Relaxed structures from a DFT study of the gas-phase silylation WOCl4 + SiH2Cl2 → WO(SiHCl2)Cl3 + HCl

They can include metastable forms and fragments. Learned potentials proposed many of the starting structures.

A free molecule (5 Cl, 1 H, 1 O, 1 Si and 1 W atoms, singlet), relaxed in ωB97X-D3(BJ):
9
pbc="F F F"
W -0.825 -0.217 0.901
Cl 1.049 0.543 1.969
Cl -0.984 -2.004 2.312
Cl -1.706 -1.295 -0.874
Cl -0.041 0.926 -2.763
Si 0.788 0.512 -0.944
H 1.662 1.654 -0.63
Cl 1.92 -1.194 -1.075
O -1.863 1.074 1.103
